Relaxed surfaces of VMoN2 (P-6m2)

Miller indices refer to the conventional cell with roughly a = 2.8 Å, c = 5.5 Å. A slab's termination, or an adsorbate's site, needn't be the most stable one. Unless it was free, the lattice is the bulk crystal's, which may come from another functional.

A (10-10) slab (6 Mo, 12 N and 6 V atoms), relaxed in r2SCAN with the first 8 atoms held:
24
Lattice="2.8077 0 0 0 5.4513 0 0 0 27.5484" pbc="T T F"
V 0 0 12.153
Mo 0 2.726 12.153
N 1.404 1.315 12.964
N 1.404 4.137 12.964
V 1.404 0 14.585
Mo 1.404 2.726 14.585
N 0 1.315 15.395
N 0 4.137 15.395
Mo 0 2.726 7.341
V 0 0 7.439
N 1.404 1.306 8.069
N 1.404 4.145 8.069
V 1.404 0 9.729
Mo 1.404 2.726 9.695
N 0 1.325 10.53
N 0 4.127 10.53
V 0 0 17.013
Mo 0 2.726 17.028
N 1.404 1.319 17.807
N 1.404 4.132 17.807
V 1.404 0 19.446
Mo 1.404 2.726 19.476
N 0 1.339 20.103
N 0 4.112 20.103

A (10-11) slab (7 Mo, 14 N and 7 V atoms), relaxed in r2SCAN with the first 12 atoms held:
28
Lattice="2.8077 0 0 1.4039 5.969 0 0 0 29.219" pbc="T T F"
Mo 2.808 0.508 11.731
N 2.808 4.858 11.897
V 2.808 2.997 12.842
N 1.404 1.467 13.046
Mo 2.808 5.487 13.952
N 1.404 3.868 14.117
V 1.404 2.007 15.062
N 2.808 0.476 15.267
Mo 1.404 4.496 16.173
N 2.808 2.877 16.338
V 2.808 1.016 17.283
N 2.808 5.455 17.488
Mo 2.808 2.378 7.358
N 1.404 0.885 7.549
V 2.808 4.981 8.435
N 1.404 3.51 8.512
Mo 1.404 1.507 9.5
N 1.404 5.859 9.696
V 1.404 3.986 10.602
N 2.808 2.47 10.818
Mo 2.808 3.485 18.419
N 1.404 1.892 18.575
V 1.404 0.055 19.471
N 1.404 4.458 19.662
Mo 1.404 2.506 20.698
N 2.808 0.857 20.776
V 1.404 4.999 21.55
N 2.808 3.647 21.797

A (10-12) slab (7 Mo, 14 N and 7 V atoms), relaxed in r2SCAN with the first 12 atoms held:
28
Lattice="2.8077 0 0 0 7.3053 0 0 0 25.8014" pbc="T T F"
N 1.404 4.509 10.919
N 0 0.929 10.983
V 1.404 2.449 11.253
Mo 0 6.102 11.253
N 0 2.891 12.733
N 1.404 6.615 12.798
V 0 0.83 13.068
Mo 1.404 4.483 13.068
N 1.404 1.272 14.548
N 0 4.996 14.612
Mo 0 2.864 14.882
V 1.404 6.517 14.882
N 1.404 0.511 7.365
N 0 4.24 7.462
Mo 0 2.01 7.643
V 1.404 5.6 7.731
N 0 6.138 9.136
N 1.404 2.557 9.16
Mo 1.404 0.434 9.404
V 0 4.068 9.418
N 1.404 3.357 16.406
N 0 6.947 16.376
Mo 1.404 1.232 16.725
V 0 4.909 16.695
N 0 1.714 18.209
N 1.404 5.272 18.153
V 1.404 3.324 18.412
Mo 0 6.873 18.465

A (20-21) slab (9 Mo, 18 N and 9 V atoms), relaxed in r2SCAN with the first 14 atoms held:
36
Lattice="2.8077 0 0 1.4039 11.1705 0 0 0 25.1713" pbc="T T F"
N 2.808 3.332 10.762
Mo 1.404 7.452 10.85
N 2.808 5.898 11.334
V 1.404 10.112 11.443
N 2.808 8.652 11.948
Mo 2.808 1.602 12.037
N 1.404 0.048 12.52
V 2.808 4.262 12.63
N 1.404 2.802 13.135
Mo 2.808 6.922 13.223
N 1.404 5.369 13.707
V 2.808 9.583 13.816
N 1.404 8.123 14.321
Mo 1.404 1.072 14.41
Mo 2.808 2.547 7.389
N 1.404 1.122 7.861
V 2.808 5.252 8.021
N 1.404 3.836 8.347
Mo 2.808 7.967 8.577
N 1.404 6.409 8.922
V 2.808 10.667 9.103
N 1.404 9.26 9.503
Mo 1.404 2.13 9.669
N 2.808 0.594 10.178
V 1.404 4.782 10.258
N 1.404 10.694 14.873
V 1.404 3.766 14.96
N 2.808 2.275 15.433
Mo 1.404 6.402 15.667
N 2.808 4.805 16.079
V 1.404 9.059 16.191
N 2.808 7.606 16.577
Mo 2.808 0.546 16.799
N 2.808 10.255 17.124
V 2.808 3.154 17.198
N 1.404 1.922 17.654

A (20-23) slab (11 Mo, 22 N and 11 V atoms), relaxed in r2SCAN with the first 16 atoms held:
44
Lattice="2.8077 0 0 1.4039 13.1179 0 0 0 25.3009" pbc="T T F"
N 2.808 1.635 10.88
V 1.404 3.179 10.938
N 2.808 11.056 11.332
Mo 1.404 12.679 11.443
N 1.404 7.518 11.891
V 2.808 9.061 11.948
N 2.808 3.82 12.342
Mo 1.404 5.444 12.453
N 1.404 0.283 12.901
V 2.808 1.826 12.959
N 1.404 9.703 13.353
Mo 2.808 11.327 13.464
N 2.808 6.166 13.912
V 1.404 7.709 13.969
N 1.404 2.468 14.363
Mo 2.808 4.092 14.474
N 1.404 0.633 7.388
Mo 2.808 2.143 7.453
N 1.404 10.304 7.955
V 2.808 11.688 8.034
N 2.808 6.598 8.369
Mo 1.404 8.124 8.437
N 1.404 3.063 8.801
V 2.808 4.533 8.936
Mo 1.404 0.919 9.404
N 1.404 12.413 9.358
N 2.808 8.874 9.861
V 1.404 10.407 9.915
N 1.404 5.186 10.328
Mo 2.808 6.812 10.406
N 1.404 12.043 14.91
V 1.404 0.499 14.977
N 2.808 8.357 15.378
Mo 1.404 9.974 15.512
N 1.404 4.808 15.871
V 2.808 6.388 15.957
N 2.808 1.068 16.389
Mo 1.404 2.722 16.571
N 2.808 10.664 16.917
V 1.404 12.274 16.889
N 1.404 6.952 17.36
Mo 2.808 8.569 17.461
N 2.808 3.631 17.833
V 1.404 5.044 17.839
